Relaxed point defects in Co3GeSi5 (P3m1)

Each is one defect in a periodic cell, named by the atoms that it adds and removes. Nearby atoms may have rearranged, and its site needn't be the most stable one. Unless it was free, the lattice is the bulk crystal's, which may come from another functional.

One Co vacancy (Co20Ge7Si35), relaxed in r2SCAN:
62
Lattice="3.7897 0 -9.278 1.8949 9.846 0 7.5795 -6.564 0" pbc="T T T"
Co 3.796 0.014 -9.259
Co 5.692 3.26 -9.26
Co 7.561 0.006 -9.245
Si 5.68 1.093 -8.613
Si 7.584 -2.188 -8.528
Si 11.38 -2.177 -8.54
Si 9.478 1.085 -8.529
Si 7.577 4.385 -8.532
Si 11.359 4.377 -8.538
Si 5.673 7.662 -8.534
Ge 9.454 -3.255 -6.938
Ge 11.371 0.001 -6.924
Ge 3.911 0.085 -6.897
Ge 7.443 0.066 -6.888
Ge 5.693 3.138 -6.899
Ge 9.507 3.285 -6.931
Ge 7.566 6.533 -6.933
Co 9.517 -5.459 -6.125
Co 7.553 -2.154 -6.117
Co 9.424 1.065 -6.121
Co 3.837 4.345 -6.128
Co 7.562 4.331 -6.121
Co 5.69 7.721 -6.126
Si 7.579 -4.375 -5.341
Si 5.68 -1.119 -5.31
Si 9.497 -1.115 -5.332
Si 3.772 2.207 -5.318
Si 7.605 2.194 -5.312
Si 11.34 2.182 -5.338
Si 5.693 5.5 -5.337
Si 7.582 -2.2 -3.803
Si 1.883 1.096 -3.812
Si 5.687 1.098 -3.798
Si 9.491 1.087 -3.804
Si 3.79 4.387 -3.814
Si 7.586 4.387 -3.809
Si 5.673 7.651 -3.811
Co 7.579 -4.38 -3.056
Co 5.677 -1.062 -3.067
Co 3.812 2.179 -3.076
Co 7.564 2.174 -3.068
Co 5.688 5.474 -3.055
Co 3.79 8.758 -3.053
Co 9.476 -1.105 -3.046
Si 5.685 -3.263 -2.305
Si 3.78 0.001 -2.263
Si 7.59 -0.009 -2.28
Si 1.904 3.273 -2.289
Si 5.692 3.296 -2.283
Si 9.463 3.274 -2.286
Si 3.789 6.562 -2.293
Si 7.568 -4.362 -0.776
Si 1.886 -1.106 -0.771
Si 5.676 -1.084 -0.753
Si 3.803 2.188 -0.782
Si 7.582 2.197 -0.755
Si 5.684 5.473 -0.754
Si 1.895 5.459 -0.743
Co 5.687 -3.274 -0.016
Co 7.581 0.004 -0.009
Co 5.677 3.281 -0.005
Co 3.788 6.57 -0.006

One Ge vacancy (Co21Ge6Si35), relaxed in r2SCAN:
62
Lattice="3.7897 0 -9.278 1.8949 9.846 0 7.5795 -6.564 0" pbc="T T T"
Co 3.782 -0.001 -9.139
Si 7.587 -2.197 -8.531
Si 11.371 -2.182 -8.533
Si 5.685 1.092 -8.532
Si 9.47 1.102 -8.528
Si 7.577 4.375 -8.533
Si 11.364 4.381 -8.54
Si 5.687 7.656 -8.531
Ge 9.522 -3.318 -6.938
Ge 7.532 -0.029 -6.925
Ge 11.368 0.061 -6.928
Ge 5.674 3.26 -6.929
Ge 9.494 3.287 -6.929
Ge 7.562 6.586 -6.928
Co 9.64 -5.572 -6.183
Co 5.526 1.001 -6.18
Co 5.681 7.859 -6.183
Co 7.617 -2.246 -6.111
Co 9.413 1.093 -6.103
Co 3.813 4.433 -6.119
Co 7.578 4.379 -6.118
Si 5.694 5.578 -5.368
Si 7.664 -4.441 -5.349
Si 5.71 -1.114 -5.317
Si 9.475 -1.094 -5.317
Si 3.796 2.217 -5.32
Si 7.491 2.154 -5.344
Si 11.341 2.181 -5.293
Si 7.586 -2.215 -3.812
Si 1.916 1.073 -3.829
Si 5.671 1.091 -3.832
Si 9.461 1.094 -3.8
Si 3.794 4.387 -3.819
Si 7.578 4.373 -3.819
Si 5.681 7.692 -3.834
Co 7.6 -4.422 -3.054
Co 5.693 5.501 -3.088
Co 5.697 -1.095 -3.047
Co 9.473 -1.099 -3.043
Co 3.79 2.199 -3.044
Co 7.564 2.192 -3.047
Co 3.769 8.75 -3.004
Si 5.705 -3.29 -2.313
Si 3.794 0.001 -2.298
Si 7.582 -0.003 -2.295
Si 1.897 3.279 -2.298
Si 5.68 3.311 -2.305
Si 3.787 6.559 -2.297
Si 9.461 3.267 -2.21
Si 5.686 -1.093 -0.751
Si 5.696 5.469 -0.771
Si 7.582 -4.391 -0.744
Si 1.883 -1.092 -0.711
Si 3.78 2.18 -0.744
Si 7.579 2.198 -0.741
Si 1.892 5.479 -0.743
Co 5.689 -3.276 -0.024
Co 3.798 -0.004 -0.007
Co 7.575 0.004 -0.01
Co 1.892 3.285 -0.011
Co 5.673 3.288 -0.013
Co 3.799 6.551 -0.009

One Si vacancy (Co21Ge7Si34), relaxed in r2SCAN:
62
Lattice="3.7897 0 -9.278 1.8949 9.846 0 7.5795 -6.564 0" pbc="T T T"
Co 11.368 -0.016 -9.256
Si 7.583 -2.166 -8.53
Si 11.377 -2.211 -8.537
Si 5.677 1.111 -8.548
Si 9.476 1.096 -8.537
Si 7.584 4.371 -8.546
Si 11.371 4.37 -8.537
Si 5.681 7.66 -8.52
Ge 5.709 3.288 -6.976
Ge 9.455 -3.268 -6.936
Ge 11.361 -0.09 -6.901
Ge 3.788 -0.021 -6.934
Ge 7.513 0.057 -6.928
Ge 9.544 3.304 -6.934
Ge 7.58 6.564 -6.942
Co 9.547 -5.429 -6.083
Co 7.555 -2.141 -6.125
Co 9.477 1.09 -6.134
Co 5.605 1.152 -6.077
Co 3.798 4.267 -6.078
Co 7.624 4.374 -6.13
Co 5.667 7.618 -6.114
Si 7.6 -4.352 -5.329
Si 5.656 -1.079 -5.316
Si 9.474 -1.101 -5.327
Si 7.586 2.193 -5.328
Si 11.375 2.184 -5.326
Si 5.697 5.436 -5.323
Si 7.575 -2.181 -3.818
Si 1.864 1.077 -3.803
Si 5.72 1.072 -3.797
Si 9.477 1.096 -3.822
Si 3.787 4.41 -3.803
Si 7.581 4.371 -3.822
Si 5.686 7.653 -3.813
Co 3.796 2.185 -3.211
Co 7.567 -4.369 -3.05
Co 5.684 -1.105 -3.032
Co 9.463 -1.077 -3.047
Co 7.597 2.188 -3.045
Co 5.692 5.468 -3.042
Co 3.791 8.741 -3.044
Si 1.91 3.28 -2.356
Si 5.683 -3.283 -2.295
Si 3.79 0.013 -2.324
Si 7.571 0.004 -2.281
Si 5.683 3.269 -2.327
Si 9.485 3.289 -2.304
Si 3.793 6.555 -2.299
Si 3.798 2.196 -0.865
Si 7.575 -4.377 -0.756
Si 1.893 -1.093 -0.751
Si 1.9 5.478 -0.753
Si 5.682 5.475 -0.751
Si 5.676 -1.09 -0.74
Si 7.583 2.169 -0.748
Co 1.915 3.28 -0.074
Co 5.679 -3.287 -0.011
Co 3.781 0.038 -0.025
Co 5.68 3.272 -0.033
Co 9.476 3.28 -0.016
Co 3.791 6.57 -0.008
